Relaxed structures: P63/mmc Ru2B3(10-12) on P63mc CdS(10-10)

3 cells of Ru2B3(10-12) on 4 of CdS(10-10), with [1-210] along [1-210]; the film is strained by −1.4% and −4.9% in the plane and +2.2% along its normal. The learned potential PET-MAD placed the film on the substrate, for up to three pairs of terminations. DFT then relaxed up to 6 Å on each side of the interface, with the rest of the substrate held and the rest of the film rigid, and the same atoms of each slab alone.

The interface (90 B, 48 Cd, 60 Ru and 48 S atoms), relaxed in r2SCAN+rVV10:
246
Lattice="8.2985 0 0 0 13.5215 0 0 0 46.08" pbc="T T F"
S 2.075 4.019 6.927
S 6.224 4.019 6.927
S 2.075 10.78 6.927
S 6.224 10.78 6.927
Cd 2.078 6.305 7.679
Cd 6.227 6.305 7.679
Cd 2.078 13.066 7.679
Cd 6.227 13.066 7.679
Cd 0 3.365 8.167
Cd 4.149 3.365 8.167
Cd 0 10.125 8.167
Cd 4.149 10.125 8.167
S 0.002 0.775 8.315
S 4.151 0.775 8.315
S 0.002 7.536 8.315
S 4.151 7.536 8.315
S 0 4.176 10.632
S 4.149 4.176 10.632
S 0 10.937 10.632
S 4.149 10.937 10.632
Cd 0 6.713 10.735
Cd 4.149 6.713 10.735
Cd 0 13.474 10.735
Cd 4.149 13.474 10.735
S 2.075 0.842 11.859
S 6.224 0.842 11.859
Cd 2.075 3.383 11.859
Cd 6.224 3.383 11.859
S 2.075 7.603 11.859
S 6.224 7.603 11.859
Cd 2.075 10.144 11.859
Cd 6.224 10.144 11.859
Cd 2.075 0.003 14.254
Cd 6.224 0.003 14.254
S 2.075 4.223 14.254
S 6.224 4.223 14.254
Cd 2.075 6.764 14.254
Cd 6.224 6.764 14.254
S 2.075 10.984 14.254
S 6.224 10.984 14.254
S 0 0.842 15.452
S 4.149 0.842 15.452
Cd 0 3.383 15.452
Cd 4.149 3.383 15.452
S 0 7.603 15.452
S 4.149 7.603 15.452
Cd 0 10.144 15.452
Cd 4.149 10.144 15.452
Cd 0 0.003 17.848
Cd 4.149 0.003 17.848
S 0 4.223 17.848
S 4.149 4.223 17.848
Cd 0 6.764 17.848
Cd 4.149 6.764 17.848
S 0 10.984 17.848
S 4.149 10.984 17.848
S 2.075 0.842 19.046
S 6.224 0.842 19.046
Cd 2.075 3.383 19.046
Cd 6.224 3.383 19.046
S 2.075 7.603 19.046
S 6.224 7.603 19.046
Cd 2.075 10.144 19.046
Cd 6.224 10.144 19.046
Cd 2.075 0.003 21.441
Cd 6.224 0.003 21.441
S 2.075 4.223 21.441
S 6.224 4.223 21.441
Cd 2.075 6.764 21.441
Cd 6.224 6.764 21.441
S 2.075 10.984 21.441
S 6.224 10.984 21.441
S 0.021 7.763 22.48
S 4.134 0.818 22.617
Cd 8.292 3.276 22.556
Cd 4.133 3.353 22.595
S 4.135 7.697 22.57
S 8.276 0.751 22.691
Cd 4.148 10.258 22.75
Cd 0 10.306 22.752
S 0.37 4.412 24.764
Cd 0.166 6.894 24.793
S 4.358 4.252 24.92
Cd 4.364 6.748 24.852
Cd 3.888 13.371 24.94
Cd 8.035 13.287 25.11
S 4.182 10.921 25.214
S 8.29 10.815 25.26
S 1.785 1.138 25.832
S 5.984 1.147 25.878
S 6.406 7.62 25.997
Cd 6.611 4.351 26.19
S 2.287 7.576 26.428
Cd 2.346 4.304 26.47
Cd 2.125 10.308 26.698
Cd 6.289 10.086 26.914
B 5.118 0.777 27.523
B 2.409 0.788 27.556
Ru 1.034 2.403 27.97
Ru 6.449 2.378 28.001
B 7.899 1.052 28.129
Ru 3.785 2.344 28.09
Ru 1 6.315 28.149
Ru 3.7 6.334 28.149
Ru 6.496 6.41 28.11
B 2.343 7.986 28.366
B 5.061 7.901 28.513
B 7.931 7.908 28.484
B 2.37 11.711 28.667
B 5.126 11.692 28.679
B 7.893 11.728 28.735
B 6.485 4.344 28.79
B 0.986 4.3 28.878
B 3.757 4.292 28.889
Ru 3.758 13.272 28.87
Ru 1.001 13.298 28.982
Ru 6.495 13.282 28.993
B 5.12 5.33 29.405
B 7.877 5.316 29.386
B 2.366 5.323 29.46
Ru 2.357 9.743 29.475
Ru 5.122 9.735 29.493
Ru 7.892 9.734 29.494
B 0.983 11.302 29.736
B 3.747 11.312 29.725
B 6.504 11.295 29.756
B 0.998 1.696 29.966
B 3.738 1.679 29.978
B 6.496 1.681 29.992
Ru 7.89 3.316 30.238
Ru 2.363 3.334 30.315
Ru 5.129 3.332 30.299
Ru 2.354 7.186 30.53
Ru 7.893 7.172 30.53
Ru 5.12 7.186 30.551
B 0.974 8.791 30.803
B 3.728 8.789 30.809
B 6.516 8.787 30.805
B 0.984 12.632 31.03
B 3.744 12.631 30.992
B 6.501 12.632 31.038
Ru 2.36 0.723 31.327
Ru 5.126 0.721 31.334
Ru 7.893 0.716 31.328
B 2.358 5.188 31.315
B 5.126 5.186 31.3
B 7.891 5.165 31.285
B 0.971 6.201 31.856
B 3.74 6.208 31.861
B 6.513 6.193 31.855
Ru 0.981 10.657 31.875
Ru 3.741 10.653 31.871
Ru 6.506 10.656 31.875
B 5.115 12.25 32.159
B 7.894 12.247 32.163
B 2.369 12.252 32.156
B 7.895 2.604 32.342
B 2.362 2.602 32.372
B 5.123 2.605 32.361
Ru 6.511 4.197 32.646
Ru 0.975 4.201 32.652
Ru 3.745 4.205 32.657
Ru 0.976 8.076 32.894
Ru 3.74 8.079 32.901
Ru 6.511 8.073 32.891
B 2.36 9.678 33.197
B 5.126 9.678 33.197
B 7.892 9.678 33.197
B 2.36 0.027 33.418
B 5.126 0.027 33.418
B 7.893 0.027 33.418
Ru 0.977 1.627 33.711
Ru 3.744 1.627 33.711
Ru 6.51 1.627 33.711
B 0.978 6.082 33.711
B 3.744 6.082 33.711
B 6.51 6.082 33.711
B 2.361 7.105 34.248
B 5.127 7.105 34.248
B 7.893 7.105 34.248
Ru 2.36 11.559 34.251
Ru 5.126 11.559 34.251
Ru 7.892 11.559 34.251
B 0.977 13.157 34.548
B 3.743 13.157 34.548
B 6.509 13.157 34.548
B 0.979 3.507 34.767
B 3.745 3.507 34.767
B 6.512 3.507 34.767
Ru 2.361 5.092 35.021
Ru 5.127 5.092 35.021
Ru 7.893 5.092 35.021
Ru 2.361 8.983 35.274
Ru 5.127 8.983 35.274
Ru 7.894 8.983 35.274
B 0.978 10.569 35.583
B 3.744 10.569 35.583
B 6.511 10.569 35.583
B 0.979 0.92 35.822
B 3.745 0.92 35.822
B 6.511 0.92 35.822
Ru 2.361 2.529 36.101
Ru 5.128 2.529 36.101
Ru 7.894 2.529 36.101
B 2.363 6.977 36.08
B 5.129 6.977 36.08
B 7.895 6.977 36.08
B 0.979 8.01 36.625
B 3.745 8.01 36.625
B 6.511 8.01 36.625
Ru 0.977 12.428 36.623
Ru 3.743 12.428 36.623
Ru 6.509 12.428 36.623
B 2.361 0.52 36.934
B 5.127 0.52 36.934
B 7.893 0.52 36.934
B 2.364 4.49 37.256
B 5.13 4.49 37.256
B 7.896 4.49 37.256
Ru 0.98 6.058 37.381
Ru 3.746 6.058 37.381
Ru 6.513 6.058 37.381
Ru 0.98 9.892 37.666
Ru 3.746 9.892 37.666
Ru 6.512 9.892 37.666
B 2.361 11.433 38.118
B 5.128 11.433 38.118
B 7.894 11.433 38.118
B 2.365 1.838 38.295
B 5.131 1.838 38.295
B 7.897 1.838 38.295
Ru 0.981 3.373 38.359
Ru 3.747 3.373 38.359
Ru 6.513 3.373 38.359
B 0.977 7.822 38.536
B 3.743 7.822 38.536
B 6.51 7.822 38.536
B 2.363 8.77 38.738
B 5.13 8.77 38.738
B 7.896 8.77 38.738
Ru 2.364 13.364 38.895
Ru 5.13 13.364 38.895
Ru 7.896 13.364 38.895
B 0.983 1.336 39.215
B 3.749 1.336 39.215
B 6.515 1.336 39.215

The strained slab of P63/mmc Ru2B3(10-12) alone (90 B and 60 Ru atoms), relaxed in r2SCAN+rVV10:
150
Lattice="8.2985 0 0 0 13.5215 0 0 0 25.6" pbc="T T F"
B 2.353 0.927 7.014
B 5.12 0.934 7.016
B 7.886 0.935 7.016
Ru 0.967 2.352 7.377
Ru 3.74 2.351 7.377
Ru 6.502 2.38 7.373
B 2.353 8 7.412
Ru 0.992 6.348 7.619
Ru 3.715 6.348 7.62
Ru 6.502 6.404 7.719
B 0.731 8.426 7.779
B 3.975 8.425 7.781
B 2.353 11.698 8.011
B 5.11 11.689 7.989
B 7.895 11.689 7.989
B 6.503 4.385 8.057
B 0.947 4.293 8.184
B 3.76 4.293 8.184
Ru 0.971 13.259 8.228
Ru 3.736 13.259 8.228
Ru 6.502 13.275 8.204
B 2.353 5.261 8.765
B 5.118 5.285 8.764
B 7.887 5.285 8.764
Ru 2.353 9.69 8.809
Ru 5.107 9.726 8.844
Ru 7.898 9.726 8.844
B 0.967 11.287 9.042
B 3.74 11.287 9.042
B 6.503 11.297 8.97
B 0.97 1.68 9.293
B 3.736 1.68 9.294
B 6.503 1.669 9.274
Ru 2.353 3.304 9.631
Ru 5.127 3.304 9.607
Ru 7.878 3.304 9.607
Ru 2.353 7.137 9.888
Ru 5.119 7.142 9.872
Ru 7.886 7.142 9.872
B 0.967 8.752 10.141
B 3.739 8.752 10.141
B 6.503 8.759 10.109
B 0.972 12.605 10.318
B 3.735 12.605 10.318
B 6.502 12.594 10.294
Ru 2.353 0.69 10.632
Ru 5.122 0.689 10.622
Ru 7.883 0.689 10.622
B 2.353 5.139 10.645
B 5.123 5.14 10.632
B 7.883 5.14 10.632
B 0.967 6.164 11.195
B 3.74 6.164 11.195
B 6.503 6.17 11.192
Ru 0.969 10.633 11.197
Ru 3.736 10.633 11.197
Ru 6.502 10.64 11.202
B 2.353 12.226 11.473
B 5.124 12.229 11.466
B 7.88 12.229 11.466
B 2.353 2.57 11.682
B 5.119 2.561 11.672
B 7.886 2.561 11.672
Ru 0.968 4.17 11.986
Ru 3.74 4.17 11.986
Ru 6.503 4.17 11.982
Ru 0.971 8.051 12.225
Ru 3.735 8.051 12.225
Ru 6.502 8.052 12.217
B 2.352 9.651 12.516
B 5.119 9.651 12.516
B 7.885 9.651 12.516
B 2.353 0 12.737
B 5.119 0 12.737
B 7.885 0 12.737
Ru 0.97 1.599 13.029
Ru 3.736 1.599 13.029
Ru 6.503 1.599 13.029
B 0.97 6.054 13.03
B 3.737 6.054 13.03
B 6.503 6.054 13.03
B 2.353 7.078 13.566
B 5.12 7.078 13.566
B 7.886 7.078 13.566
Ru 2.353 11.532 13.57
Ru 5.119 11.532 13.57
Ru 7.885 11.532 13.57
B 0.97 13.129 13.866
B 3.736 13.129 13.866
B 6.502 13.129 13.866
B 0.972 3.48 14.086
B 3.738 3.48 14.086
B 6.504 3.48 14.086
Ru 2.354 5.065 14.34
Ru 5.12 5.065 14.34
Ru 7.886 5.065 14.34
Ru 2.354 8.956 14.592
Ru 5.12 8.956 14.592
Ru 7.886 8.956 14.592
B 0.971 10.542 14.901
B 3.737 10.542 14.901
B 6.503 10.542 14.901
B 0.971 0.893 15.14
B 3.737 0.893 15.14
B 6.504 0.893 15.14
Ru 2.354 2.502 15.42
Ru 5.12 2.502 15.42
Ru 7.886 2.502 15.42
B 2.356 6.95 15.398
B 5.122 6.95 15.398
B 7.888 6.95 15.398
B 0.972 7.983 15.943
B 3.738 7.983 15.943
B 6.504 7.983 15.943
Ru 0.97 12.4 15.941
Ru 3.736 12.4 15.941
Ru 6.502 12.4 15.941
B 2.354 0.493 16.253
B 5.12 0.493 16.253
B 7.886 0.493 16.253
B 2.357 4.463 16.574
B 5.123 4.463 16.574
B 7.889 4.463 16.574
Ru 0.973 6.031 16.7
Ru 3.739 6.031 16.7
Ru 6.505 6.031 16.7
Ru 0.973 9.864 16.984
Ru 3.739 9.864 16.984
Ru 6.505 9.864 16.984
B 2.354 11.406 17.437
B 5.12 11.406 17.437
B 7.887 11.406 17.437
B 2.358 1.811 17.613
B 5.124 1.811 17.613
B 7.89 1.811 17.613
Ru 0.974 3.346 17.677
Ru 3.74 3.346 17.677
Ru 6.506 3.346 17.677
B 0.97 7.795 17.854
B 3.736 7.795 17.854
B 6.502 7.795 17.854
B 2.356 8.743 18.057
B 5.122 8.743 18.057
B 7.889 8.743 18.057
Ru 2.357 13.337 18.214
Ru 5.123 13.337 18.214
Ru 7.889 13.337 18.214
B 0.976 1.308 18.534
B 3.742 1.308 18.534
B 6.508 1.308 18.534
